Relaxed structures from a DFT study of a free-standing 3.05 nm thick (110) film of NiSi2 (Fm-3m); 16 atomic layers

They can include metastable forms, forms that only their symmetry keeps from distorting, and reference structures, such as a clean host or a free molecule. Many lattices were held, and may come from another functional.

A film (16 Ni and 32 Si atoms), relaxed in PBEsol:
48
Lattice="3.8064 0 0 0 5.3831 0 0 0 43.5" pbc="T T F"
Si 0 1.272 7.454
Ni 1.903 2.692 7.515
Si 0 4.111 7.454
Si 1.903 1.34 9.32
Si 1.903 4.043 9.32
Ni 0 0 9.483
Si 0 1.354 11.302
Ni 1.903 2.692 11.253
Si 0 4.029 11.302
Ni 0 0 13.21
Si 1.903 1.344 13.167
Si 1.903 4.039 13.167
Si 0 1.345 15.098
Ni 1.903 2.692 15.066
Si 0 4.038 15.098
Ni 0 0 17.004
Si 1.903 1.345 16.986
Si 1.903 4.038 16.986
Si 0 1.347 18.901
Ni 1.903 2.692 18.889
Si 0 4.036 18.901
Ni 0 0 20.807
Si 1.903 1.345 20.795
Si 1.903 4.038 20.795
Si 0 1.346 22.705
Ni 1.903 2.692 22.693
Si 0 4.037 22.705
Ni 0 0 24.611
Si 1.903 1.345 24.599
Si 1.903 4.038 24.599
Si 0 1.347 26.514
Ni 1.903 2.692 26.496
Si 0 4.036 26.514
Ni 0 0 28.434
Si 1.903 1.346 28.402
Si 1.903 4.037 28.402
Si 0 1.347 30.333
Ni 1.903 2.692 30.29
Si 0 4.036 30.333
Ni 0 0 32.247
Si 1.903 1.337 32.198
Si 1.903 4.046 32.198
Ni 1.903 2.692 34.017
Si 0 1.352 34.18
Si 0 4.031 34.18
Ni 0 0 35.985
Si 1.903 1.42 36.046
Si 1.903 3.963 36.046

A film (16 Ni and 32 Si atoms), relaxed in r2SCAN:
48
Lattice="3.8064 0 0 0 5.3831 0 0 0 43.5" pbc="T T F"
Si 0 1.259 7.463
Ni 1.903 2.692 7.513
Si 0 4.124 7.463
Si 1.903 1.342 9.316
Si 1.903 4.041 9.316
Ni 0 0 9.491
Si 0 1.355 11.301
Ni 1.903 2.692 11.256
Si 0 4.028 11.301
Ni 0 0 13.212
Si 1.903 1.342 13.163
Si 1.903 4.041 13.163
Si 0 1.345 15.095
Ni 1.903 2.692 15.063
Si 0 4.038 15.095
Ni 0 0 17.003
Si 1.903 1.347 16.981
Si 1.903 4.036 16.981
Si 0 1.344 18.9
Ni 1.903 2.692 18.885
Si 0 4.039 18.9
Ni 0 0 20.807
Si 1.903 1.346 20.793
Si 1.903 4.037 20.793
Si 0 1.345 22.707
Ni 1.903 2.692 22.693
Si 0 4.038 22.707
Ni 0 0 24.615
Si 1.903 1.348 24.6
Si 1.903 4.035 24.6
Si 0 1.345 26.519
Ni 1.903 2.692 26.497
Si 0 4.038 26.519
Ni 0 0 28.437
Si 1.903 1.346 28.405
Si 1.903 4.037 28.405
Si 0 1.349 30.337
Ni 1.903 2.692 30.288
Si 0 4.034 30.337
Ni 0 0 32.244
Si 1.903 1.336 32.199
Si 1.903 4.047 32.199
Ni 1.903 2.692 34.009
Si 0 1.349 34.184
Si 0 4.034 34.184
Ni 0 0 35.987
Si 1.903 1.432 36.037
Si 1.903 3.951 36.037
